Relaxed crystal structures

Hg3TeS2 (Cc), relaxed in r2SCAN:
{"group": "Cc", "cell": {"a": 7.502, "b": 13.046, "c": 7.501, "beta": 109.34}, "sites": [["Hg", "4a", 0, 0.0804, 0], ["Hg", "4a", 0.0244, 0.2375, 0.5055], ["Hg", "4a", 0.0302, 0.3982, 0.0323], ["Te", "4a", 0.3961, 0.0846, 0.1367], ["S", "4a", 0.3905, 0.2585, 0.6383], ["S", "4a", 0.392, 0.4174, 0.1352]]}

Cu2Hg3S4 (C2/c), relaxed in r2SCAN:
{"group": "C2/c", "cell": {"a": 13.855, "b": 8.034, "c": 6.971, "beta": 90.15}, "sites": [["Cu", "8f", 0.2094, 0.1274, 0.0797], ["Hg", "4e", 0, 0.077, 0.25], ["Hg", "8f", 0.113, 0.3663, 0.5751], ["S", "8f", 0.1208, 0.3469, 0.9381], ["S", "8f", 0.1539, 0.0965, 0.3963]]}

Cu2Hg3S4 (P21/c), relaxed in r2SCAN:
{"group": "P2_1/c", "cell": {"a": 9.03, "b": 6.688, "c": 8.014, "beta": 121.7}, "sites": [["Cu", "4e", 0.8683, 0.1126, -0.1052], ["Hg", "2b", 0.5, 0, 0], ["Hg", "4e", 0.2128, 0.4288, 0.0048], ["S", "4e", 0.3713, 0.7081, 0.207], ["S", "4e", 0.1022, 0.112, 0.8643]]}

Hg3TeS2 (C2), relaxed in r2SCAN:
{"group": "C2", "cell": {"a": 7.79, "b": 4.46, "c": 9.834, "beta": 89.09}, "sites": [["Hg", "2a", 0, 0.71, 0], ["Hg", "4c", 0.3621, 0.5877, 0.3201], ["Te", "2b", 0, 0.4609, 0.5], ["S", "4c", 0.2702, 0.2191, 0.1591]]}
